Relaxed structures: amorphous Ge45Se29S26

A learned potential made each cell by melting and quenching, and DFT then relaxed it at 0 K.

A cell of the glass, with its volume free (45 Ge, 26 S and 29 Se atoms), relaxed in r2SCAN+rVV10:
100
Lattice="13.6995 0 0 0 13.6995 0 0 0 13.6995" pbc="T T T"
Ge 5.478 2.671 0.04
Se 4.465 5.039 0.002
S 0.032 13.598 0.225
Ge 2.181 0.218 0.615
S 3.367 12.014 0.613
Se 7.548 0.647 0.656
Ge 9.132 2.612 0.709
Se 0.384 9.489 0.662
Ge 9.526 12.971 0.967
Se 0.923 3.656 1.093
S 11.326 4.609 1.327
Ge 13.285 5.901 1.545
Se 10.888 1.081 1.642
Ge 9.349 5.954 1.718
Se 6.157 7.998 1.682
Ge 3.056 4.47 1.791
S 8.013 4.052 2.068
S 9.283 11.389 2.523
Ge 2.814 10.874 2.61
Ge 5.355 9.941 2.847
Ge 2.426 1.103 2.904
Se 2.803 6.629 2.912
Se 4.099 2.799 3.156
S 12.134 8.587 3.243
S 13.378 11.835 3.321
Ge 7.252 11.491 3.533
Ge 5.562 6.63 3.603
S 0.487 1.52 3.947
Se 6.367 13.671 3.855
Se 13.168 5.168 4.134
S 2.986 12.95 4.168
S 9.57 6.486 4.262
Se 10.399 2.933 4.509
Ge 13.187 10.028 4.598
Ge 9.366 0.566 4.815
Ge 0.722 13.162 4.815
Ge 1.585 6.051 4.946
Ge 11.713 7.111 4.912
S 5.062 8.674 4.858
S 1.616 9.587 5.204
Ge 9.245 4.66 5.636
Se 8.204 10.8 5.649
S 11.39 13.306 5.661
Se 2.882 4.322 5.899
Se 6.964 4.374 5.964
Ge 12.163 3.428 6.291
Ge 6.272 13.208 6.378
Ge 1.02 7.863 6.55
Ge 6.528 9.386 6.527
S 12.054 10.175 6.491
Se 4.813 1.68 6.63
Se 8.395 0.742 7.134
S 10.641 4.998 7.307
Ge 12.23 8.006 7.295
Ge 0.625 13.202 7.34
S 7.794 7.842 7.453
S 1.46 1.671 7.687
Ge 6.878 2.669 7.847
S 4.938 10.252 7.76
Ge 11.903 13.425 7.788
Ge 2.428 5.122 8.091
Se 2.781 7.485 8.173
S 2.042 11.866 8.314
Se 11.493 1.996 8.507
Ge 6.194 6.491 8.461
Se 0.087 4.971 8.652
Ge 3.701 1.471 8.829
Ge 6 11.97 9.025
Ge 13.692 2.666 9.168
Se 10.903 11.903 9.261
Se 3.757 3.893 9.63
S 7.859 5.365 9.768
S 7.792 10.735 9.939
Ge 9.579 7.007 10.076
Ge 0.102 7.857 10.156
Ge 2.409 13.193 10.252
Se 5.344 7.84 10.787
Se 4.191 11.518 10.816
S 1.549 9.543 11.048
Se 9.67 1.34 11.175
S 11.882 8.944 11.231
Ge 11.119 13.146 11.346
Se 0.076 2.221 11.426
S 10.898 5.48 11.407
Ge 6.955 9.469 11.519
S 6.379 2.621 11.595
Ge 7.343 0.511 11.744
Ge 13.64 12.929 11.711
Ge 6.848 6.031 11.867
Se 0.526 6.35 12.215
Ge 2.021 3.76 12.251
Se 8.598 7.924 12.347
Ge 13.44 10.407 12.263
Se 3.358 1.501 12.688
Ge 5.352 12.592 12.719
Ge 11.018 3.397 12.797
Ge 11.826 7.167 12.875
Se 10.098 11.568 12.852
Ge 2.121 8.249 13.046
S 6.461 10.661 13.35

A cell of the glass, with its volume free (45 Ge, 26 S and 29 Se atoms), relaxed in r2SCAN+rVV10:
100
Lattice="13.7597 0 0 0 13.7597 0 0 0 13.7597" pbc="T T T"
Se 13.192 0.045 0.112
Ge 6.874 12.066 0.081
Ge 1.238 5.506 0.287
Se 4.543 12.035 0.299
Se 5.744 6.663 0.489
Ge 5.254 4.268 0.578
Se 8.463 2.774 1
Ge 9.35 0.64 1.196
S 2.582 1.224 1.567
S 11.345 6.456 1.645
S 3.005 8.898 1.662
Ge 4.964 1.005 1.857
Ge 8.442 7.977 2.014
Se 7.996 12.652 2.111
Ge 13.314 3.034 2.345
Ge 4.897 7.962 2.365
S 11.122 0.882 2.602
Se 13.484 9.449 2.715
S 4.964 3.349 2.819
Se 1.468 4.839 2.8
S 6.592 9.286 2.846
Ge 2.655 12.112 2.825
Ge 2.763 2.875 3.047
S 7.81 5.701 3.051
Ge 11.68 4.812 3.231
Ge 11.722 7.874 3.318
Se 9.795 9.008 3.969
Se 0.452 13.013 4.099
Ge 9.349 4.597 4.2
S 4.445 6.783 4.155
Ge 12.304 11.171 4.242
Se 4.618 13.387 4.157
Ge 10.279 1.442 4.573
S 8.394 2.566 4.574
Ge 1.26 8.622 4.692
S 2.897 10.42 4.737
Se 12.602 6.342 4.912
Ge 6.641 6.952 5.013
S 2.105 2.398 5.135
Se 12.14 2.567 5.54
S 10.033 13.242 5.589
Ge 1.413 11.71 5.833
Ge 3.509 0.801 5.895
Se 6.864 11.101 6.034
S 6.095 5.145 6.368
S 9.571 5.356 6.426
Se 13.505 10.134 6.406
Ge 6.397 8.876 6.783
Ge 9.107 10.718 6.874
S 5.021 1.849 7.152
Ge 10.868 3.639 7.233
Ge 3.148 5.881 7.34
Se 2.49 13.012 7.466
Ge 10.249 0.166 7.726
Ge 7.629 4.709 7.944
S 8.406 8.659 7.991
S 9.377 2.174 8.118
S 12.429 13.751 8.111
Se 2.69 8.128 8.361
S 8.746 12.547 8.632
Ge 1.117 4.841 8.686
Se 1.438 2.434 8.787
Ge 12.392 4.58 8.904
Ge 4.935 9.077 8.86
Ge 3.793 2.472 8.976
Se 11.363 6.688 9.18
Se 4.456 4.752 9.281
Ge 7.807 6.95 9.556
Ge 6.719 1.352 10.043
Ge 2.097 11.026 10.143
Se 12.364 10.893 10.178
Ge 0.412 7.967 10.345
Ge 12.642 13.304 10.322
S 5.811 7.683 10.441
Se 4.639 11.114 10.374
S 11.948 3.136 10.549
S 4.412 1.204 10.655
S 1.13 5.694 10.922
Ge 9.24 11.79 10.906
S 10.564 0.109 11.203
Se 7.287 3.423 11.273
Ge 3.495 5.874 11.443
Ge 10.999 6.46 11.549
Ge 0.621 0.895 11.672
Se 8.826 7.353 11.734
S 1.804 9.302 11.773
S 1.928 12.635 11.907
Se 7.602 13.529 12.08
Ge 11.015 4.039 12.454
Ge 12.619 10.398 12.524
Se 12.672 7.963 12.639
Ge 4.914 10.023 12.554
Se 7.295 9.941 12.918
Se 3.102 3.969 13.139
Ge 3.371 8.058 13.216
Ge 6.526 2.305 13.274
Ge 10.904 13.284 13.389
Se 13.289 3.68 13.691
Se 10.577 10.963 13.734
Ge 0.814 11.573 13.707

A cell of the glass, with its volume free (45 Ge, 26 S and 29 Se atoms), relaxed in r2SCAN+rVV10:
100
Lattice="13.6878 0 0 0 13.6878 0 0 0 13.6878" pbc="T T T"
Ge 1.404 2.556 0.106
Ge 4.22 7.443 0.089
Ge 0.358 0.3 0.185
Ge 11.035 12.013 0.572
Se 7.632 3.226 0.947
Ge 10.225 1.754 0.978
Se 3.649 2.237 0.976
Ge 12.263 4.742 0.954
Se 2.16 8.056 1.113
Se 6.033 8.416 1.239
S 7.55 11.319 1.197
Ge 8.579 5.304 1.439
S 12.2 0.118 1.491
Se 4.099 12.2 1.54
Se 0.812 4.199 1.693
Se 9.74 8.497 1.801
Ge 1.742 12.689 1.873
Ge 9.502 11.114 2.408
Ge 6.689 6.483 2.493
Ge 3.041 9.745 2.613
S 4.967 5.076 2.728
S 0.94 10.805 2.699
Ge 5.985 2.891 2.813
Ge 10.656 5.242 2.818
Ge 11.78 7.692 3.067
Se 8.361 0.122 3.178
S 10.91 2.884 3.161
S 1.58 0.595 3.489
S 0.194 5.95 4.445
Se 6.027 10.766 4.388
Se 12.021 12.206 4.444
Ge 9.299 1.904 4.451
Se 7.139 7.3 4.74
Se 7.556 3.483 4.909
Ge 7.339 12.564 5.021
Ge 0.358 13.358 5.107
Se 3.058 3.311 5.293
Ge 9.083 5.754 5.355
Se 10.8 7.98 5.403
Ge 5.317 5.425 5.473
Ge 4.279 12.154 5.573
Se 3.31 7.182 5.774
Ge 1.8 5.251 5.861
S 5.889 0.19 6.057
Ge 12.476 6.441 6.142
S 10.373 1.341 6.347
S 8.87 11.553 6.292
S 1.387 11.756 6.318
Ge 10.702 12.801 6.335
S 0.11 1.256 6.626
S 11.526 4.488 6.698
Ge 13.16 10.41 6.779
Ge 7.675 1.728 7.575
Ge 3.199 2.981 7.751
Ge 8.196 5.588 7.807
S 5.898 5.46 8.003
Ge 4.722 11.097 8.007
Se 13.587 7.111 8.06
Ge 3.139 8.047 8.11
S 3.203 0.733 8.241
Ge 1.27 4.771 8.242
Ge 5.606 3.185 8.303
S 5.222 8.87 8.31
Se 11.794 12.03 8.274
Ge 0.788 13.448 8.322
S 8.832 3.62 8.717
Ge 1.227 9.687 8.66
Ge 12.457 4.255 8.784
S 2.972 6.021 9.302
Ge 10.577 7.667 9.333
S 8.352 7.148 9.395
Se 8.186 0.111 9.451
Se 2.816 11.311 9.638
Ge 6.213 12.522 9.571
Se 11.667 2.151 9.675
Ge 4.575 0.652 10.176
Ge 0.333 1.48 10.361
S 11.449 5.524 10.382
Se 5.22 2.88 10.677
Se 0.479 8.949 10.887
Ge 9.929 3.701 11.008
Ge 12.237 10.727 11.301
Se 6.491 10.988 11.401
Se 10.21 9.1 11.475
Se 1.256 3.394 11.597
Ge 2.349 6.45 11.676
S 3.897 8.418 11.699
S 13.409 13.467 11.82
S 3.155 13.638 11.823
Ge 2.41 10.263 12.039
Se 9.905 12.971 12.32
Se 4.295 5.316 12.845
Se 8.755 6.067 12.855
Ge 7.675 12.344 12.927
S 6.571 0.639 13.112
S 11.583 3.088 13.274
Ge 10.467 7.633 13.321
Se 12.683 6.828 13.512
Ge 4.432 0.265 13.607
S 12.644 10.611 13.59

A cell of the glass, with its volume free (45 Ge, 26 S and 29 Se atoms), relaxed in r2SCAN+rVV10:
100
Lattice="13.7298 0 0 0 13.7298 0 0 0 13.7298" pbc="T T T"
Se 3.774 4.89 0.06
S 1.919 0.646 0.389
Ge 13.528 1.585 0.521
Se 11.669 5.641 0.649
Ge 11.279 11.305 1.219
S 7.732 0.229 1.3
S 7.006 4.208 1.594
Se 0.885 3.67 1.666
Se 0.785 11.04 1.717
Ge 3.611 6.245 2.115
Se 7.333 10.429 2.221
Ge 9.025 12.227 2.177
S 1.574 6.976 2.325
S 9.038 6.944 2.376
Se 5.481 7.634 2.402
Se 4.298 12.625 2.397
Se 12.48 0.352 2.543
Ge 12.462 4.371 2.499
Ge 4.13 1.44 2.677
Ge 7.142 5.952 2.981
Ge 8.873 8.993 3.25
Se 11.177 9.714 3.295
Ge 11.486 2.245 3.383
Ge 2.172 11.973 3.574
S 9.333 2.55 3.777
Se 3.994 4.531 3.751
Ge 1.731 3.566 4.005
Ge 1.149 8.427 4.147
S 3.15 9.751 4.076
S 2.248 1.415 4.234
Se 12.454 5.954 4.229
Ge 5.768 12.608 4.47
Se 9.25 12.797 4.533
Se 5.91 1.421 4.584
Se 7.01 5.034 5.15
S 8.539 8.762 5.454
Ge 10.505 10.896 5.481
Se 13.078 12.152 5.598
S 12.121 2.707 5.709
Ge 0.41 4.95 5.782
Ge 4.24 6.171 5.843
Ge 9.756 3.187 5.935
S 1.891 6.911 5.893
Ge 6.432 9.616 5.98
S 3.824 12.521 6.181
Ge 4.08 1.715 6.397
Ge 3.445 10.067 6.4
Ge 9.132 5.637 6.454
Ge 0.821 10.528 6.895
S 3.926 4.228 7.213
Se 9.118 1.359 7.428
Se 7.417 11.641 7.439
S 13.027 9.022 7.505
Ge 12.741 1.715 7.744
Ge 12.496 12.992 7.758
Se 1.344 1.778 7.859
S 6.411 8.259 7.97
Ge 5.266 12.703 7.951
Se 11.806 5.308 8.123
Ge 1.795 4.196 8.396
Se 5.516 1.153 8.608
Se 7.997 4.877 8.594
Ge 0.624 7.322 8.561
S 10.642 12.257 8.78
Se 0.777 12.198 8.87
Se 9.968 8.505 9.104
Ge 6.539 10.111 9.151
Ge 9.065 2.864 9.304
Ge 11.541 3.247 9.337
S 4.52 11.151 9.333
Se 2.591 8.61 9.424
Ge 5.238 3.843 9.788
Ge 11.207 6.699 9.969
Ge 11.153 10.432 10.021
S 4.926 6.194 10.442
Se 2.852 3.373 10.662
Ge 13.505 10.909 10.715
S 13.074 7.562 10.846
S 12.8 3.416 11.223
S 9.887 5.673 11.441
Ge 1.789 9.669 11.365
Ge 2.891 5.684 11.503
Ge 7.29 10.405 11.496
Ge 6.886 6.989 11.565
Ge 8.316 2.093 11.695
S 6.424 12.47 11.804
Ge 9.708 10.659 11.978
Se 6.124 2.996 12.228
Se 3.086 11.502 12.182
S 13.206 12.525 12.252
Ge 11.172 4.225 12.543
Ge 0.546 6.301 12.527
S 5.993 8.911 12.545
S 10.079 12.805 12.544
Ge 8.035 13.611 12.834
S 9.802 2.684 13.322
Se 1.536 8.401 13.303
Ge 6.257 5.169 13.42
Ge 1.339 12.311 13.548
Se 10.469 9.262 13.665

A cell of the glass, with its volume free (45 Ge, 26 S and 29 Se atoms), relaxed in r2SCAN+rVV10:
100
Lattice="13.6749 0 0 0 13.6749 0 0 0 13.6749" pbc="T T T"
Se 10.58 3.497 0.18
S 11.196 7.469 0.212
S 13.439 1.036 0.394
Ge 3.315 6.061 0.374
Se 8.167 11.705 0.418
Ge 6.572 3.14 0.594
Ge 8.572 4.606 0.579
Ge 3.08 8.533 0.739
Ge 7.658 7.75 1.196
S 2.723 12.416 1.214
Ge 10.154 12.627 1.298
Ge 6.641 13.395 1.309
S 4.602 9.814 1.822
Ge 1.124 0.114 1.948
Se 0.993 8.603 1.939
S 5.831 6.548 2.198
Ge 11.076 6.616 2.207
S 2.544 5.096 2.251
Se 5.183 2.601 2.406
Se 12.761 4.961 2.383
S 8.946 5.841 2.509
Se 9.954 0.991 2.564
Ge 0.903 6.45 2.915
S 10.573 11.23 3.032
S 0.041 12.129 2.988
Ge 5.453 8.4 3.348
Ge 6.926 1.192 3.517
Se 1.536 1.807 3.52
S 7.508 9.237 3.703
S 11.291 8.152 3.828
Ge 10.151 13.01 4.28
Ge 12.845 2.302 4.429
Ge 6.738 11.548 4.405
Se 3.343 11.708 4.785
Ge 6.502 3.464 5.028
S 4.078 8.061 5.088
Ge 0.212 12.53 5.212
Se 0.792 6.593 5.322
S 5.511 1.235 5.492
Se 4.34 4.67 5.469
Ge 12.119 6.932 5.509
S 8.479 12.622 5.64
Se 10.793 4.934 5.71
Se 11.886 0.157 5.764
Ge 3.381 2.255 5.817
Se 13.435 10.226 5.771
Se 7.261 6.651 6.229
Ge 4.157 10.015 6.205
Ge 8.266 8.903 6.266
Ge 2.356 13.415 6.252
Se 0.351 2.992 6.598
S 6.346 10.507 6.567
Se 7.485 3.428 7.421
Ge 12.143 4.203 7.59
Se 11.558 7.82 7.678
Ge 8.73 5.56 7.804
Ge 12.351 10.091 7.836
Ge 4.791 4.874 7.922
S 10.621 11.483 8.113
Se 3.024 9.792 8.255
Se 10.915 2.292 8.365
Se 3.659 2.473 8.448
Ge 2.683 12.289 8.549
S 4.987 12.836 8.548
Se 2.495 5.944 8.587
Ge 13.35 1.487 8.748
Se 8.294 8.544 9.011
Ge 7.902 1.644 9.142
Ge 13.069 5.561 9.545
S 0.056 10.418 9.602
Ge 5.35 1.214 9.669
Ge 9.352 10.509 9.719
Ge 5.933 8.615 9.872
Ge 5.776 11.144 9.988
S 0.007 3.286 10.294
Se 7.888 12.215 10.441
Ge 2.324 3.988 10.464
Ge 7.453 5.415 10.583
Ge 3.492 7.102 10.585
Se 10.838 5.525 10.751
Se 2.052 13.098 10.771
Ge 10.582 3.026 11.045
S 8.147 3.169 10.972
S 5.106 4.987 10.965
Ge 12.3 11.097 11.198
Se 11.497 13.356 11.171
S 10.629 9.643 11.33
Ge 3.981 0.603 11.719
Se 1.712 6.058 12.169
S 6.277 9.043 12.225
Ge 4.797 10.774 12.253
Se 2.632 9.686 12.374
S 8.042 6.238 12.807
Se 3.011 2.497 12.918
Ge 12.15 5.446 13.025
Ge 4.737 4.23 13.055
S 13.268 11.088 13.205
S 7.34 1.252 13.393
Ge 12.124 13.005 13.469
Ge 4.587 12.828 13.665

A cell of the glass, with its volume free (45 Ge, 26 S and 29 Se atoms), relaxed in r2SCAN+rVV10:
100
Lattice="13.7407 0 0 0 13.7407 0 0 0 13.7407" pbc="T T T"
Se 10.552 7.667 0.262
Se 0.211 9.209 0.418
S 11.325 3.984 0.542
Ge 1.92 2.33 0.637
Se 6.014 8.878 0.631
S 7.872 5.333 0.764
S 3.225 12.642 0.802
Se 6.866 12.322 1.45
Ge 5.488 5.728 1.461
Ge 6.053 0.807 1.583
Ge 4.006 9.488 1.812
Ge 0.495 7.226 1.899
Ge 3.524 0.822 1.955
S 0.965 3.907 2.013
Ge 9.256 6.578 2.167
S 7.726 2.075 2.317
Ge 11.703 5.371 2.374
S 2.906 7.435 2.445
Se 10.187 10.723 2.357
Ge 7.387 8.463 2.609
S 4.686 3.871 2.973
S 13.718 0.477 3.095
Ge 8.292 11.811 3.295
S 1.733 11.32 3.532
Ge 0.031 2.635 3.552
S 6.166 6.726 3.574
Se 11.413 3.116 3.722
Ge 4.177 11.101 3.795
Ge 2.015 13.495 3.763
Ge 6.433 2.946 3.897
Ge 13.113 8.371 3.981
Se 6.932 10.16 4.348
Ge 11.289 10.061 4.412
Ge 3.916 6.708 4.475
S 9.238 13.43 4.508
S 7.875 4.215 5.049
S 12.643 6.419 5.104
Se 5.59 1.082 5.158
S 1.21 3.311 5.309
Se 3.879 9.038 5.44
Se 9.662 8.826 5.691
Ge 12.829 11.538 5.841
Ge 7.708 0.447 5.996
Se 0.411 9.346 6.037
S 2.182 13.65 6.042
Ge 11.216 2.845 6.21
Se 12.328 0.788 6.545
Ge 8.736 2.725 6.49
Ge 0.843 1.574 6.63
Ge 10.707 6.057 6.644
Se 7.016 7.272 7.219
Ge 0.004 7.156 7.259
Ge 4.935 12.097 7.264
Se 4.719 4.152 7.389
Ge 2.981 6.021 7.354
Se 7.434 12.383 7.47
S 12.089 4.293 7.579
Ge 4.787 8.139 7.567
Ge 2.396 10.499 7.82
Ge 10.438 9.25 7.872
Se 11.719 11.202 8.063
Ge 6.577 5.269 8.402
Se 8.59 3.974 8.519
S 11.607 7.387 8.469
S 4.884 10.13 8.738
Se 1.488 2.31 8.776
Ge 9.85 13.347 8.913
Se 0.923 12.337 9.126
S 4.663 13.634 9.069
Se 1.359 8.759 9.341
Se 8.658 9.288 9.441
Ge 2.544 0.287 9.502
S 2.431 5.602 9.645
Ge 4.052 3.868 10.044
Ge 3.556 7.611 10.17
S 8.36 1.208 10.308
S 11.743 0.313 10.366
Ge 9.254 11.371 10.41
Se 5.939 5.547 10.657
Ge 0.61 10.657 11.073
Ge 10.361 2.132 11.363
S 9.729 5.474 11.361
Se 13.409 5.8 11.631
S 2.636 0.817 11.678
Se 7.235 11.631 11.681
S 2.863 10.73 11.807
S 10.86 10.82 11.946
Ge 7.822 0.096 12.167
Ge 11.568 12.865 12.278
Ge 4.203 12.852 12.443
Ge 0.438 1.382 12.532
Ge 8.308 6.87 12.62
Se 3.23 7.304 12.674
Ge 11.375 5.667 12.818
Se 6.031 1.441 12.964
Se 3.058 4.015 13.082
Ge 1.365 5.813 13.446
Se 13.616 12.838 13.393
Se 9.88 0.52 13.461
Ge 2.494 9.422 13.606
